Relaxed surfaces of Bi2GeS4 (R-3m)

Miller indices refer to the conventional cell with roughly a = 4.0 Å, c = 39.1 Å. A slab's termination, or an adsorbate's site, needn't be the most stable one. Unless it was free, the lattice is the bulk crystal's, which may come from another functional.

A (0001) slab (2 Bi, 1 Ge and 4 S atoms), relaxed in r2SCAN:
7
Lattice="3.9149 0 0 -1.9575 3.3904 0 0 0 24.1286" pbc="T T F"
S 0 0 7.123
Bi 0 2.26 8.607
S 1.957 1.13 10.546
Ge 0 0 12.064
S 0 2.26 13.583
Bi 1.957 1.13 15.521
S 0 0 17.006

A (0001) slab (2 Bi, 1 Ge and 4 S atoms), relaxed in r2SCAN+rVV10:
7
Lattice="3.9594 0 0 -1.9797 3.429 0 0 0 24.1796" pbc="T T F"
S 0 0 7.234
Bi 0 2.286 8.689
S 1.98 1.143 10.601
Ge 0 0 12.09
S 0 2.286 13.579
Bi 1.98 1.143 15.491
S 0 0 16.946

A (0001) slab with H added as an adsorbate (6 Bi, 3 Ge, 1 H and 12 S atoms, net moment 0.6 μB), relaxed in r2SCAN+rVV10 with the first 12 atoms held:
22
Lattice="0 6.8579 0 -5.9391 3.429 0 0 0 24.1796" pbc="T T F"
S 0 0 5.984
S -1.98 3.429 5.984
S -3.959 6.858 5.984
Bi -3.959 2.286 7.439
Bi 0 2.286 7.439
Bi -1.98 5.715 7.439
S -1.98 1.143 9.351
S -3.959 4.572 9.351
S 0 4.572 9.351
Ge 0 0 10.84
Ge -1.98 3.429 10.84
Ge -3.959 6.858 10.84
S -3.847 2.235 12.323
S -5.927 5.838 12.322
S -2.06 5.668 12.395
Bi -4.033 4.529 14.11
Bi -0.047 4.591 14.268
Bi -1.986 7.951 14.268
S -2.067 3.413 15.619
S -4.017 6.791 15.618
S -0.46 6.592 16.22
H -1.498 5.994 16.854

A (0001) slab with H added as an adsorbate (6 Bi, 3 Ge, 1 H and 12 S atoms), relaxed in r2SCAN+rVV10 with the first 12 atoms held:
22
Lattice="0 6.8579 0 -5.9391 3.429 0 0 0 24.1796" pbc="T T F"
S 0 0 5.984
S -1.98 3.429 5.984
S -3.959 6.858 5.984
Bi -3.959 2.286 7.439
Bi 0 2.286 7.439
Bi -1.98 5.715 7.439
S -1.98 1.143 9.351
S -3.959 4.572 9.351
S 0 4.572 9.351
Ge 0 0 10.84
Ge -1.98 3.429 10.84
Ge -3.959 6.858 10.84
S -3.955 2.345 12.227
S -5.885 5.69 12.227
S -2.037 5.682 12.227
Bi -1.977 1.144 14.046
Bi -5.937 8.003 14.046
Bi -3.956 4.574 15.299
S -1.588 3.203 15.685
S -0.384 6.637 15.685
S -3.959 7.31 15.685
H -3.956 4.574 17.098

A (0001) slab (6 Bi, 3 Ge and 12 S atoms), relaxed in r2SCAN+rVV10 with the first 12 atoms held:
21
Lattice="0 6.8579 0 -5.9391 3.429 0 0 0 24.1796" pbc="T T F"
S 0 0 5.984
S -1.98 3.429 5.984
S -3.959 6.858 5.984
Bi -3.959 2.286 7.439
Bi 0 2.286 7.439
Bi -1.98 5.715 7.439
S -1.98 1.143 9.351
S -3.959 4.572 9.351
S 0 4.572 9.351
Ge 0 0 10.84
Ge -1.98 3.429 10.84
Ge -3.959 6.858 10.84
S -3.957 2.289 12.337
S -5.935 5.716 12.337
S -1.975 5.718 12.337
Bi -1.969 1.149 14.247
Bi -3.948 4.578 14.247
Bi -5.929 8.007 14.246
S -5.935 3.431 15.705
S -1.974 3.432 15.708
S -3.953 6.861 15.707

A (0001) slab (6 Bi, 3 Ge and 12 S atoms), relaxed in HSE06+D4 with the first 12 atoms held:
21
Lattice="0 6.8579 0 -5.9391 3.429 0 0 0 24.1796" pbc="T T F"
S 0 0 5.984
S -1.98 3.429 5.984
S -3.959 6.858 5.984
Bi -3.959 2.286 7.439
Bi 0 2.286 7.439
Bi -1.98 5.715 7.439
S -1.98 1.143 9.351
S -3.959 4.572 9.351
S 0 4.572 9.351
Ge 0 0 10.84
Ge -1.98 3.429 10.84
Ge -3.959 6.858 10.84
S -3.959 2.286 12.419
S 0 2.286 12.419
S -1.98 5.715 12.419
Bi -1.98 1.143 14.285
Bi -3.959 4.572 14.285
Bi 0 4.572 14.285
S 0 0 15.718
S -1.98 3.429 15.718
S -3.959 6.858 15.718

A (0001) slab with H added as an adsorbate (6 Bi, 3 Ge, 1 H and 12 S atoms, net moment 1 μB), relaxed in HSE06+D4 with the first 12 atoms held:
22
Lattice="0 6.8579 0 -5.9391 3.429 0 0 0 24.1796" pbc="T T F"
S 0 0 5.984
S -1.98 3.429 5.984
S -3.959 6.858 5.984
Bi -3.959 2.286 7.439
Bi 0 2.286 7.439
Bi -1.98 5.715 7.439
S -1.98 1.143 9.351
S -3.959 4.572 9.351
S 0 4.572 9.351
Ge 0 0 10.84
Ge -1.98 3.429 10.84
Ge -3.959 6.858 10.84
S -3.867 2.255 12.354
S -2.05 5.675 12.382
S -5.919 5.811 12.354
Bi -3.991 4.554 14.111
Bi -0.04 4.566 14.223
Bi -2.005 7.97 14.223
S -2.025 3.404 15.589
S -4.004 6.831 15.589
S -0.429 6.61 16.121
H -1.43 6.032 16.826

A (0001) slab with H added as an adsorbate (6 Bi, 3 Ge, 1 H and 12 S atoms), relaxed in HSE06+D4 with the first 12 atoms held:
22
Lattice="0 6.8579 0 -5.9391 3.429 0 0 0 24.1796" pbc="T T F"
S 0 0 5.984
S -1.98 3.429 5.984
S -3.959 6.858 5.984
Bi -3.959 2.286 7.439
Bi 0 2.286 7.439
Bi -1.98 5.715 7.439
S -1.98 1.143 9.351
S -3.959 4.572 9.351
S 0 4.572 9.351
Ge 0 0 10.84
Ge -1.98 3.429 10.84
Ge -3.959 6.858 10.84
S -0.01 2.452 12.292
S -3.821 9.052 12.292
S -2.093 5.65 12.396
Bi -4.092 4.496 14.058
Bi -0.089 4.611 14.258
Bi -1.99 7.905 14.258
S -2.135 3.394 15.54
S -4.068 6.741 15.54
S -0.56 6.535 16.25
H -1.573 5.95 16.929

A (0001) slab with N added as an adsorbate (6 Bi, 3 Ge, 1 N and 12 S atoms), relaxed in RPBE with the first 12 atoms held:
22
Lattice="0 6.8579 0 -5.9391 3.429 0 0 0 24.2336" pbc="T T F"
S 0 0 5.846
S -1.98 3.429 5.846
S -3.959 6.858 5.846
Bi -3.959 2.286 7.347
Bi 0 2.286 7.347
Bi -1.98 5.715 7.347
S -1.98 1.143 9.314
S -3.959 4.572 9.314
S 0 4.572 9.314
Ge 0 0 10.867
Ge -1.98 3.429 10.867
Ge -3.959 6.858 10.867
S -1.973 5.714 12.339
S -3.96 9.137 12.342
S -5.916 5.699 12.419
Bi -1.937 1.154 14.225
Bi -5.931 7.95 14.226
Bi -3.917 4.54 15.028
N -1.648 3.231 15.246
S -0.226 6.743 15.901
S -3.978 7.101 15.9
S -2.286 3.597 16.784

A (0001) slab with N added as an adsorbate (6 Bi, 3 Ge, 1 N and 12 S atoms, net moment 1 μB), relaxed in RPBE with the first 12 atoms held:
22
Lattice="0 6.8579 0 -5.9391 3.429 0 0 0 24.2336" pbc="T T F"
S 0 0 5.846
S -1.98 3.429 5.846
S -3.959 6.858 5.846
Bi -3.959 2.286 7.347
Bi 0 2.286 7.347
Bi -1.98 5.715 7.347
S -1.98 1.143 9.314
S -3.959 4.572 9.314
S 0 4.572 9.314
Ge 0 0 10.867
Ge -1.98 3.429 10.867
Ge -3.959 6.858 10.867
S -1.959 5.754 12.372
S -4.014 9.101 12.415
S -5.91 5.712 12.456
Bi -5.885 7.963 14.219
Bi -1.892 1.168 14.284
Bi -3.895 4.579 14.908
S -0.096 6.835 15.889
S -3.983 7.013 15.888
S -1.479 3.127 16.438
N -2.793 3.984 16.774

A (0001) slab with N added as an adsorbate (6 Bi, 3 Ge, 1 N and 12 S atoms, net moment 0.3 μB), relaxed in RPBE with the first 12 atoms held:
22
Lattice="0 6.8579 0 -5.9391 3.429 0 0 0 24.2336" pbc="T T F"
S 0 0 5.846
S -1.98 3.429 5.846
S -3.959 6.858 5.846
Bi -3.959 2.286 7.347
Bi 0 2.286 7.347
Bi -1.98 5.715 7.347
S -1.98 1.143 9.314
S -3.959 4.572 9.314
S 0 4.572 9.314
Ge 0 0 10.867
Ge -1.98 3.429 10.867
Ge -3.959 6.858 10.867
S -3.953 2.29 12.04
S -0.001 2.279 12.444
S -1.987 5.717 12.444
N -3.951 2.291 13.694
Bi -3.967 4.492 14.706
Bi -5.879 8.036 14.718
Bi -2.053 8.034 14.707
S -2.021 3.405 16.23
S -3.963 6.916 16.238
S -5.892 10.255 16.237

A (0001) slab (6 Bi, 3 Ge and 12 S atoms), relaxed in RPBE with the first 12 atoms held:
21
Lattice="0 6.8579 0 -5.9391 3.429 0 0 0 24.2336" pbc="T T F"
S 0 0 5.846
S -1.98 3.429 5.846
S -3.959 6.858 5.846
Bi -3.959 2.286 7.347
Bi 0 2.286 7.347
Bi -1.98 5.715 7.347
S -1.98 1.143 9.314
S -3.959 4.572 9.314
S 0 4.572 9.314
Ge 0 0 10.867
Ge -1.98 3.429 10.867
Ge -3.959 6.858 10.867
S -0.004 2.288 12.42
S -1.98 5.718 12.421
S -3.962 9.143 12.421
Bi -1.984 1.146 14.39
Bi -3.963 4.574 14.39
Bi -0.005 4.573 14.39
S -0.004 0.003 15.892
S -1.986 3.432 15.893
S -3.964 6.859 15.892
